Relaxed structures: Fm-3m Al(100) on I4/mmm K2HgO2(110)

10 cells of Al(100) on 2 of K2HgO2(110), with [011] along [1-10]; the film is strained by −0.5% and −3.1% in the plane and +2.2% along its normal. The learned potential PET-MAD placed the film on the substrate, for up to three pairs of terminations. DFT then relaxed up to 6 Å on each side of the interface, with the rest of the substrate held and the rest of the film rigid, and the same atoms of each slab alone.

The interface (Al60Hg14K28O28), relaxed in r2SCAN+rVV10:
130
Lattice="5.4532 0 0 0 13.988 0 0 0 43.2" pbc="T T F"
O 5.451 1.968 6.706
K 2.727 2.414 6.668
K 0.003 4.574 6.67
O 2.728 5.021 6.706
Hg 2.73 6.991 6.698
O 2.724 8.962 6.706
K 0 9.409 6.668
K 2.73 11.569 6.67
O 0.002 12.015 6.706
Hg 0.004 13.985 6.698
Hg 2.728 0 9.388
O 2.721 1.975 9.381
K 5.452 2.392 9.427
K 2.728 4.604 9.425
O 0.001 5.02 9.386
Hg 0.002 6.994 9.388
O 5.448 8.969 9.381
K 2.725 9.386 9.427
K 0.001 11.598 9.425
O 2.727 12.014 9.386
Hg 0 0 12.146
O 0 1.986 12.146
K 2.727 2.377 12.146
K 0 4.617 12.146
O 2.727 5.008 12.146
Hg 2.727 6.994 12.146
O 2.727 8.98 12.146
K 0 9.371 12.146
K 2.727 11.611 12.146
O 0 12.002 12.146
Hg 2.727 0 14.873
O 2.727 1.986 14.873
K 0 2.377 14.873
K 2.727 4.617 14.873
O 0 5.008 14.873
Hg 0 6.994 14.873
O 0 8.98 14.873
K 2.727 9.371 14.873
K 0 11.611 14.873
O 2.727 12.002 14.873
Hg 0 0 17.599
O 0 1.986 17.599
K 2.727 2.377 17.599
K 0 4.617 17.599
O 2.727 5.008 17.599
Hg 2.727 6.994 17.599
O 2.727 8.98 17.599
K 0 9.371 17.599
K 2.727 11.611 17.599
O 0 12.002 17.599
K 2.727 4.567 20.191
K 2.726 9.425 20.191
O 0 5.004 20.294
Hg 0 7.002 20.267
O 5.452 9 20.3
O 2.725 1.977 20.446
K 5.452 2.358 20.41
K 5.452 11.638 20.386
O 2.725 12.006 20.463
Hg 2.725 13.986 20.482
Hg 2.721 6.998 22.261
K 5.444 5.052 23.042
K 5.445 8.963 23.054
Hg 5.444 13.967 23.066
K 2.717 2.482 23.164
K 2.717 11.501 23.199
O 5.444 2.679 23.904
O 2.716 5.107 23.865
O 2.717 8.874 23.879
O 5.445 11.288 24.033
Al 5.444 2.731 25.599
Al 2.711 5.282 25.555
Al 2.714 8.648 25.565
Al 5.443 11.205 25.726
Al 5.434 0.004 26.35
Al 2.707 13.957 26.261
Al 5.439 5.561 26.397
Al 5.44 8.307 26.388
Al 2.715 2.687 26.488
Al 2.715 11.239 26.497
Al 1.345 4.153 28.294
Al 4.078 4.154 28.295
Al 1.387 6.953 28.289
Al 4.038 6.954 28.288
Al 1.343 9.756 28.274
Al 4.08 9.756 28.275
Al 1.326 12.571 28.34
Al 4.097 12.572 28.342
Al 1.328 1.354 28.356
Al 4.092 1.353 28.358
Al 5.438 2.788 30.345
Al 2.712 5.543 30.33
Al 5.438 5.569 30.349
Al 5.438 8.348 30.345
Al 2.711 8.372 30.325
Al 5.438 11.127 30.333
Al 2.711 2.745 30.391
Al 2.711 11.168 30.377
Al 2.711 13.949 30.372
Al 5.437 13.952 30.408
Al 1.348 1.362 32.401
Al 4.074 1.362 32.401
Al 1.348 4.16 32.401
Al 4.074 4.16 32.401
Al 1.348 6.957 32.401
Al 4.074 6.957 32.401
Al 1.348 9.755 32.401
Al 4.074 9.755 32.401
Al 1.348 12.553 32.401
Al 4.074 12.553 32.401
Al 2.708 2.761 34.447
Al 5.435 2.761 34.447
Al 2.708 5.559 34.447
Al 5.435 5.559 34.447
Al 2.708 8.356 34.447
Al 5.435 8.356 34.447
Al 2.708 11.154 34.447
Al 5.435 11.154 34.447
Al 2.708 13.951 34.447
Al 5.435 13.951 34.447
Al 1.345 1.36 36.503
Al 4.072 1.36 36.503
Al 1.345 4.158 36.503
Al 4.072 4.158 36.503
Al 1.345 6.955 36.503
Al 4.072 6.955 36.503
Al 1.345 9.753 36.503
Al 4.072 9.753 36.503
Al 1.345 12.55 36.503
Al 4.072 12.55 36.503

The strained slab of Fm-3m Al(100) alone (Al60), relaxed in r2SCAN+rVV10:
60
Lattice="5.4532 0 0 0 13.988 0 0 0 24" pbc="T T F"
Al 2.712 2.762 6.91
Al 5.439 2.762 6.91
Al 2.712 5.56 6.91
Al 5.439 5.56 6.91
Al 2.712 8.357 6.91
Al 5.439 8.357 6.91
Al 2.712 11.155 6.91
Al 5.439 11.155 6.91
Al 2.712 13.952 6.91
Al 5.439 13.952 6.91
Al 1.349 1.363 8.943
Al 4.075 1.363 8.943
Al 1.349 4.161 8.943
Al 4.075 4.161 8.943
Al 1.349 6.958 8.943
Al 4.075 6.958 8.943
Al 1.349 9.756 8.943
Al 4.075 9.756 8.943
Al 1.349 12.554 8.943
Al 4.075 12.554 8.943
Al 2.713 2.762 10.987
Al 5.439 2.762 10.987
Al 2.713 5.56 10.987
Al 5.439 5.56 10.987
Al 2.713 8.357 10.987
Al 5.439 8.357 10.987
Al 2.713 11.155 10.987
Al 5.439 11.155 10.987
Al 2.713 13.953 10.987
Al 5.439 13.953 10.987
Al 1.35 1.363 13.02
Al 4.076 1.363 13.02
Al 1.35 4.161 13.02
Al 4.076 4.161 13.02
Al 1.35 6.958 13.02
Al 4.076 6.958 13.02
Al 1.35 9.756 13.02
Al 4.076 9.756 13.02
Al 1.35 12.554 13.02
Al 4.076 12.554 13.02
Al 2.71 2.762 15.066
Al 5.437 2.762 15.066
Al 2.71 5.559 15.066
Al 5.437 5.559 15.066
Al 2.71 8.357 15.066
Al 5.437 8.357 15.066
Al 2.71 11.155 15.066
Al 5.437 11.155 15.066
Al 2.71 13.952 15.066
Al 5.437 13.952 15.066
Al 1.348 1.361 17.122
Al 4.074 1.361 17.122
Al 1.348 4.158 17.122
Al 4.074 4.158 17.122
Al 1.348 6.956 17.122
Al 4.074 6.956 17.122
Al 1.348 9.754 17.122
Al 4.074 9.754 17.122
Al 1.348 12.551 17.122
Al 4.074 12.551 17.122
